Relaxed point defects in Mg3Sn3Al2Ga8P16 (Pmn21)

Each is one defect in a periodic cell, named by the atoms that it adds and removes. Nearby atoms may have rearranged, and its site needn't be the most stable one. Unless it was free, the lattice is the bulk crystal's, which may come from another functional.

Ga in place of one Sn atom (Al16Ga65Mg24P128Sn23, charge -1), relaxed in r2SCAN:
256
Lattice="-7.889 0 12.9861 -7.889 0 -12.9861 0 -27.4649 0" pbc="T T T"
Mg -7.889 -8.071 -12.976
Mg -7.89 -1.124 -12.921
P -7.89 -14.822 -10.582
P -7.89 -21.707 -10.474
P -7.89 -8.184 -10.468
P -7.89 -1.058 -10.419
Ga -9.84 -22.913 -9.761
Ga -5.941 -22.913 -9.761
Ga -7.89 -12.616 -9.751
Al -9.798 -2.29 -9.757
Al -5.983 -2.29 -9.757
Ga -7.89 -26.225 -9.732
Sn -7.89 -19.299 -9.732
Ga -9.846 -15.907 -9.747
Ga -5.934 -15.908 -9.747
Sn -7.89 -5.746 -9.743
P -7.89 -26.174 -7.35
P -9.855 -22.935 -7.388
P -5.925 -22.935 -7.388
P -9.825 -9.37 -7.365
P -5.954 -9.37 -7.366
P -9.84 -2.423 -7.381
P -5.94 -2.423 -7.381
P -9.87 -15.93 -7.335
P -5.909 -15.93 -7.335
P -7.889 -12.624 -7.333
P -7.89 -19.254 -7.213
P -7.89 -5.681 -7.225
Al -9.836 -25.139 -6.528
Al -5.945 -25.139 -6.528
Mg -7.89 -21.677 -6.512
Sn -3.95 -21.714 -6.5
Ga -9.854 -18.148 -6.492
Ga -5.927 -18.148 -6.491
Ga -7.89 -14.854 -6.506
Ga -9.878 -11.561 -6.5
Ga -5.901 -11.561 -6.5
Sn -11.834 -8.18 -6.482
Sn -3.945 -8.18 -6.482
Mg -7.889 -8.073 -6.487
Ga -9.875 -4.602 -6.495
Ga -5.906 -4.601 -6.495
Mg -7.89 -1.084 -6.535
P -9.879 -25.039 -4.151
P -5.902 -25.039 -4.151
P -9.901 -18.097 -4.121
P -5.879 -18.098 -4.121
P -11.834 -14.845 -4.086
P -7.89 -14.823 -4.088
P -3.945 -14.845 -4.086
P -9.853 -11.537 -4.088
P -5.925 -11.536 -4.088
P -9.875 -4.533 -4.131
P -5.905 -4.532 -4.131
P -11.838 -21.786 -3.982
P -3.942 -21.786 -3.982
P -7.89 -21.702 -3.991
P -11.834 -8.213 -3.964
P -7.89 -8.189 -3.977
P -3.945 -8.212 -3.964
P -11.837 -1.275 -3.986
P -3.943 -1.275 -3.987
P -7.89 -1.188 -3.997
Mg -11.834 -26.315 -3.252
Mg -3.947 -26.315 -3.252
Sn -7.89 -26.241 -3.256
Ga -9.852 -22.86 -3.253
Ga -5.929 -22.86 -3.254
Ga -9.846 -15.908 -3.253
Ga -5.934 -15.908 -3.253
Ga -11.834 -12.616 -3.26
Ga -7.89 -12.617 -3.258
Ga -3.945 -12.616 -3.26
Al -9.845 -2.335 -3.26
Al -5.935 -2.335 -3.26
Ga -1.963 -22.861 -3.233
Mg -11.834 -19.395 -3.237
Mg -3.945 -19.395 -3.237
Sn -7.89 -19.288 -3.24
Ga -13.798 -9.322 -3.241
Ga -9.871 -9.322 -3.241
Ga -5.909 -9.322 -3.241
Ga -1.982 -9.322 -3.241
Mg -11.834 -5.797 -3.246
Sn -7.89 -5.755 -3.249
Mg -3.945 -5.796 -3.246
P -13.818 -22.943 -0.874
P -9.852 -22.933 -0.889
P -5.929 -22.933 -0.889
P -1.962 -22.943 -0.873
P -13.844 -9.368 -0.872
P -9.826 -9.367 -0.871
P -5.953 -9.367 -0.871
P -1.935 -9.368 -0.872
P -13.837 -2.415 -0.881
P -9.848 -2.425 -0.892
P -5.933 -2.425 -0.892
P -1.944 -2.415 -0.882
P -13.798 -15.931 -0.84
P -9.871 -15.931 -0.841
P -5.909 -15.93 -0.841
P -1.982 -15.931 -0.841
P -11.835 -12.643 -0.842
P -7.889 -12.621 -0.84
P -3.944 -12.643 -0.842
P -11.847 -26.264 -0.733
P -3.934 -26.264 -0.733
P -7.89 -26.185 -0.739
P -11.835 -19.278 -0.727
P -7.89 -19.252 -0.721
P -3.945 -19.278 -0.727
P -11.84 -5.759 -0.731
P -3.94 -5.759 -0.731
P -7.89 -5.68 -0.733
Al -13.809 -25.13 0.048
Al -9.882 -25.125 -0.005
Al -5.898 -25.125 -0.006
Al -1.971 -25.13 0.048
Sn -11.837 -21.714 0.003
Mg -7.89 -21.67 -0.008
Sn -3.943 -21.714 0.002
Mg -0.001 -21.674 0.003
Ga -13.816 -18.147 0.008
Ga -9.854 -18.147 0.006
Ga -5.926 -18.146 0.006
Ga -1.964 -18.147 0.008
Ga -11.835 -14.851 -0.011
Ga -7.89 -14.852 -0.014
Ga -3.945 -14.851 -0.011
Ga -13.791 -11.56 -0.006
Ga -9.879 -11.56 -0.007
Ga -5.9 -11.56 -0.007
Ga -1.988 -11.56 -0.007
Sn -11.836 -8.176 0.011
Sn -3.944 -8.176 0.011
Mg -7.889 -8.073 0.009
Ga -13.797 -4.594 0.014
Ga -9.875 -4.606 0.001
Ga -5.905 -4.606 0.001
Ga -1.983 -4.594 0.014
Sn -11.837 -1.21 0.001
Sn -3.943 -1.21 0.001
Mg -7.89 -1.14 -0.008
P -13.9 -25.097 2.394
P -1.88 -25.097 2.394
P -9.891 -25.045 2.361
P -5.89 -25.045 2.361
P -13.771 -18.097 2.376
P -9.901 -18.1 2.376
P -5.878 -18.1 2.376
P -2.008 -18.097 2.376
P -11.834 -14.843 2.407
P -7.89 -14.824 2.405
P -3.945 -14.843 2.407
P -13.816 -11.534 2.405
P -9.854 -11.536 2.405
P -5.925 -11.536 2.404
P -1.964 -11.534 2.405
P -13.8 -4.507 2.374
P -9.872 -4.534 2.363
P -5.908 -4.534 2.364
P -1.98 -4.507 2.373
P -11.845 -21.797 2.514
P -3.935 -21.797 2.514
P -7.89 -21.702 2.506
P -11.835 -8.206 2.529
P -7.89 -8.191 2.519
P -3.944 -8.206 2.529
P -11.838 -1.276 2.512
P -3.942 -1.276 2.512
P -7.89 -1.195 2.512
Mg -11.891 -26.302 3.223
Mg -3.889 -26.302 3.223
Sn -7.891 -26.243 3.239
Ga -9.854 -22.857 3.242
Ga -5.926 -22.857 3.242
Ga -9.847 -15.909 3.24
Ga -5.933 -15.909 3.24
Ga -11.835 -12.614 3.232
Ga -7.89 -12.617 3.234
Ga -3.944 -12.614 3.232
Mg -11.843 -5.786 3.241
Sn -7.89 -5.759 3.246
Mg -3.936 -5.786 3.24
Al -9.853 -2.338 3.237
Al -5.927 -2.338 3.238
Mg -11.839 -19.404 3.251
Mg -3.94 -19.404 3.251
Sn -7.89 -19.289 3.257
Ga -13.798 -9.318 3.251
Ga -9.874 -9.32 3.251
Ga -5.906 -9.32 3.251
Ga -1.982 -9.319 3.251
P -9.846 -22.928 5.606
P -5.933 -22.928 5.606
P -9.825 -9.369 5.621
P -5.954 -9.37 5.621
P -9.846 -2.429 5.603
P -5.935 -2.429 5.603
P -9.87 -15.929 5.652
P -5.909 -15.929 5.652
P -11.834 -12.644 5.65
P -7.89 -12.622 5.652
P -3.944 -12.644 5.65
P -11.839 -26.265 5.752
P -3.941 -26.265 5.752
P -7.89 -26.184 5.751
P -11.833 -19.277 5.762
P -7.89 -19.25 5.776
P -3.947 -19.277 5.762
P -11.834 -5.766 5.757
P -3.946 -5.765 5.757
P -7.89 -5.681 5.762
Al -9.882 -25.122 6.48
Al -5.899 -25.122 6.48
Mg -7.89 -21.666 6.495
Sn -3.941 -21.714 6.486
Ga -9.855 -18.145 6.497
Ga -5.925 -18.145 6.498
Ga -11.835 -14.851 6.482
Ga -7.89 -14.851 6.48
Ga -3.945 -14.851 6.482
Ga -9.879 -11.561 6.486
Ga -5.901 -11.561 6.486
Mg -7.889 -8.074 6.502
Ga -9.876 -4.608 6.497
Ga -5.905 -4.608 6.498
Sn -11.839 -1.209 6.481
Sn -3.942 -1.209 6.481
Mg -7.89 -1.139 6.479
P -9.879 -25.035 8.844
P -5.901 -25.035 8.844
P -9.899 -18.098 8.867
P -5.88 -18.098 8.868
P -7.89 -14.823 8.898
P -9.853 -11.537 8.898
P -5.925 -11.537 8.897
P -9.874 -4.531 8.86
P -5.906 -4.531 8.861
P -7.89 -21.704 9.01
P -7.89 -8.186 9.013
P -7.89 -1.189 8.995
Sn -7.89 -26.241 9.741
Ga -9.846 -15.908 9.734
Ga -5.934 -15.908 9.734
Ga -7.89 -12.617 9.728
Sn -7.89 -5.754 9.746
Al -9.843 -2.335 9.738
Al -5.937 -2.335 9.738
Ga -5.929 -22.861 9.753
Sn -7.89 -19.288 9.752
P -7.889 -12.623 12.146
P -7.89 -26.19 12.239
P -7.89 -19.255 12.269
P -7.89 -5.676 12.261
Ga -7.89 -14.853 12.973

Mg in place of one Al atom (Al15Ga64Mg25P128Sn24, charge -1), relaxed in r2SCAN:
256
Lattice="-7.889 0 12.9861 -7.889 0 -12.9861 0 -27.4649 0" pbc="T T T"
Mg -7.89 -8.08 -12.974
P -7.891 -14.826 -10.579
P -7.884 -21.703 -10.465
P -7.892 -8.197 -10.465
P -7.89 -1.186 -10.464
Sn -7.878 -26.229 -9.719
Ga -9.848 -22.861 -9.749
Ga -5.929 -22.874 -9.7
Sn -7.893 -19.292 -9.727
Ga -9.848 -15.908 -9.742
Ga -5.935 -15.911 -9.744
Ga -7.891 -12.623 -9.748
Sn -7.891 -5.765 -9.736
Al -9.84 -2.342 -9.747
Al -5.935 -2.341 -9.748
P -9.852 -22.933 -7.385
P -9.826 -9.373 -7.363
P -5.955 -9.373 -7.364
P -9.847 -2.437 -7.38
P -5.936 -2.431 -7.378
P -5.932 -22.911 -7.338
P -9.872 -15.922 -7.331
P -5.91 -15.927 -7.333
P -7.89 -12.621 -7.331
P -7.91 -26.197 -7.202
P -7.894 -19.244 -7.207
P -7.89 -5.688 -7.221
Al -9.884 -25.119 -6.488
Al -5.916 -25.12 -6.498
Sn -11.827 -21.701 -6.5
Mg -7.903 -21.658 -6.483
Sn -3.943 -21.7 -6.476
Ga -9.857 -18.137 -6.487
Ga -5.928 -18.142 -6.486
Ga -7.89 -14.85 -6.504
Ga -3.948 -14.849 -6.501
Ga -9.879 -11.563 -6.496
Ga -5.902 -11.562 -6.497
Sn -11.835 -8.186 -6.479
Sn -3.947 -8.186 -6.48
Mg -7.891 -8.081 -6.483
Ga -9.877 -4.618 -6.489
Ga -5.906 -4.612 -6.485
Sn -3.946 -1.22 -6.485
Mg -7.894 -1.148 -6.488
P -9.89 -25.026 -4.13
P -5.908 -25.034 -4.13
P -9.903 -18.093 -4.118
P -5.884 -18.096 -4.117
P -11.835 -14.848 -4.083
P -7.89 -14.824 -4.087
P -3.948 -14.846 -4.084
P -9.855 -11.544 -4.086
P -5.927 -11.543 -4.087
P -9.874 -4.543 -4.128
P -5.91 -4.537 -4.122
P -11.831 -21.773 -3.995
P -3.949 -21.776 -3.963
P -7.897 -21.696 -3.971
P -11.835 -8.22 -3.962
P -7.892 -8.198 -3.975
P -3.947 -8.22 -3.963
P -11.837 -1.29 -3.987
P -3.945 -1.286 -3.97
P -7.893 -1.193 -3.969
Mg -11.84 -26.326 -3.254
Ga -11.836 -12.622 -3.257
Ga -7.891 -12.621 -3.254
Ga -3.947 -12.621 -3.257
Mg -3.951 -26.317 -3.25
Sn -7.9 -26.236 -3.24
Ga -5.935 -22.852 -3.235
Ga -9.86 -22.849 -3.226
Ga -1.965 -22.85 -3.231
Mg -11.837 -19.388 -3.229
Mg -3.947 -19.384 -3.23
Sn -7.894 -19.282 -3.231
Ga -9.845 -15.907 -3.248
Ga -5.936 -15.908 -3.249
Ga -13.799 -9.33 -3.241
Ga -9.873 -9.331 -3.241
Ga -5.91 -9.331 -3.241
Ga -1.984 -9.33 -3.239
Mg -11.836 -5.805 -3.244
Sn -7.892 -5.768 -3.243
Mg -3.949 -5.806 -3.245
Al -9.847 -2.35 -3.246
Al -5.937 -2.344 -3.24
P -9.863 -22.938 -0.87
P -5.936 -22.924 -0.873
P -1.961 -22.932 -0.87
P -13.834 -22.818 -0.929
P -13.848 -9.376 -0.872
P -9.827 -9.375 -0.871
P -5.955 -9.378 -0.873
P -1.936 -9.374 -0.87
P -9.821 -2.481 -0.887
P -1.961 -2.454 -0.883
P -13.811 -2.43 -0.882
P -5.936 -2.442 -0.876
P -11.724 -26.35 -0.772
P -13.799 -15.923 -0.838
P -9.867 -15.916 -0.839
P -5.911 -15.923 -0.838
P -1.987 -15.918 -0.838
P -11.836 -12.642 -0.84
P -7.889 -12.619 -0.837
P -3.947 -12.642 -0.84
P -3.982 -26.27 -0.732
P -7.868 -26.191 -0.73
P -3.945 -19.265 -0.722
P -11.816 -19.249 -0.723
P -7.894 -19.244 -0.713
P -11.835 -5.782 -0.729
P -3.949 -5.782 -0.731
P -7.884 -5.709 -0.727
Al -9.866 -25.153 -0.015
Mg -13.787 -25.136 -0.038
Al -5.911 -25.117 0.003
Al -2.013 -25.145 -0.018
Sn -11.856 -21.69 -0.016
Mg -7.906 -21.666 -0.003
Sn -3.944 -21.703 -0.001
Mg -0.002 -21.643 0.002
Ga -13.811 -18.141 0.004
Ga -9.851 -18.126 0.009
Ga -5.929 -18.14 0.004
Ga -1.965 -18.13 0.006
Ga -11.835 -14.848 -0.008
Ga -7.89 -14.846 -0.011
Ga -3.948 -14.845 -0.007
Ga -13.792 -11.563 -0.003
Ga -9.88 -11.564 -0.004
Ga -5.901 -11.563 -0.004
Ga -1.99 -11.564 -0.004
Sn -11.839 -8.193 0.012
Sn -3.948 -8.193 0.013
Mg -7.888 -8.095 0.015
Ga -13.791 -4.609 0.005
Ga -9.868 -4.641 0.011
Ga -5.906 -4.625 0.007
Ga -1.992 -4.627 0.007
Sn -11.791 -1.234 -0.017
Sn -3.943 -1.216 -0.006
Mg -0.011 -1.153 -0.005
Mg -7.895 -1.148 -0.007
P -13.786 -25.036 2.446
P -9.888 -25.041 2.358
P -5.9 -25.036 2.368
P -1.995 -25.046 2.357
P -13.773 -18.098 2.376
P -9.901 -18.092 2.377
P -5.882 -18.094 2.372
P -2.01 -18.093 2.375
P -11.835 -14.847 2.409
P -7.891 -14.824 2.407
P -3.947 -14.845 2.41
P -13.816 -11.542 2.407
P -9.855 -11.543 2.407
P -5.926 -11.543 2.407
P -1.966 -11.543 2.407
P -13.798 -4.541 2.368
P -9.87 -4.548 2.372
P -5.909 -4.544 2.368
P -1.986 -4.542 2.369
P -11.851 -21.782 2.507
P -3.948 -21.783 2.515
P -7.892 -21.698 2.514
P -11.836 -8.222 2.53
P -7.89 -8.2 2.524
P -3.947 -8.221 2.53
P -11.831 -1.289 2.506
P -3.944 -1.281 2.511
P -7.893 -1.194 2.516
Mg -3.944 -26.32 3.25
Sn -7.898 -26.238 3.247
Ga -9.867 -22.85 3.233
Ga -9.846 -15.908 3.246
Ga -5.936 -15.908 3.244
Ga -11.836 -12.621 3.235
Ga -7.891 -12.622 3.239
Ga -3.947 -12.62 3.237
Mg -11.837 -5.806 3.246
Mg -3.947 -5.806 3.247
Al -9.851 -2.348 3.241
Al -5.934 -2.345 3.236
Mg -11.846 -26.327 3.255
Ga -5.932 -22.852 3.257
Mg -11.836 -19.398 3.253
Mg -3.946 -19.389 3.25
Sn -7.892 -19.281 3.257
Ga -13.799 -9.33 3.253
Ga -9.874 -9.331 3.255
Ga -5.908 -9.332 3.256
Ga -1.984 -9.331 3.254
Sn -7.89 -5.77 3.256
P -9.862 -22.929 5.596
P -5.928 -22.929 5.617
P -9.827 -9.373 5.624
P -5.954 -9.373 5.624
P -9.85 -2.438 5.607
P -5.936 -2.435 5.6
P -9.872 -15.923 5.656
P -5.911 -15.928 5.656
P -11.835 -12.643 5.653
P -7.891 -12.622 5.656
P -3.946 -12.643 5.654
P -11.838 -26.278 5.775
P -3.958 -26.271 5.771
P -7.895 -26.185 5.76
P -11.834 -19.272 5.766
P -3.946 -19.267 5.758
P -7.892 -19.244 5.773
P -11.837 -5.771 5.761
P -3.95 -5.771 5.761
P -7.891 -5.689 5.77
Al -9.884 -25.116 6.485
Al -5.914 -25.118 6.516
Mg -7.901 -21.663 6.472
Ga -9.856 -18.138 6.5
Ga -5.928 -18.143 6.502
Ga -7.891 -14.85 6.484
Ga -3.948 -14.849 6.486
Ga -9.88 -11.563 6.49
Ga -5.902 -11.563 6.49
Mg -7.891 -8.082 6.506
Ga -9.877 -4.617 6.502
Ga -5.907 -4.613 6.503
Sn -3.947 -1.223 6.491
Mg -7.892 -1.145 6.479
P -9.898 -25.023 8.839
P -5.924 -25.027 8.877
P -9.905 -18.09 8.868
P -5.884 -18.096 8.87
P -7.892 -14.823 8.901
P -9.856 -11.542 8.901
P -5.926 -11.542 8.9
P -9.877 -4.544 8.863
P -5.908 -4.54 8.864
P -7.915 -21.687 8.978
P -7.892 -8.196 9.014
P -7.893 -1.201 8.988
Ga -5.941 -22.812 9.735
Ga -9.849 -15.905 9.738
Ga -5.936 -15.908 9.738
Ga -7.891 -12.62 9.731
Sn -7.891 -5.765 9.744
Al -9.84 -2.348 9.738
Al -5.941 -2.342 9.738
Sn -7.929 -26.251 9.751
Sn -7.898 -19.286 9.751
P -7.89 -12.622 12.148
P -8.003 -26.252 12.221
P -7.898 -19.23 12.267
P -7.887 -5.687 12.26
Ga -7.891 -14.85 12.976
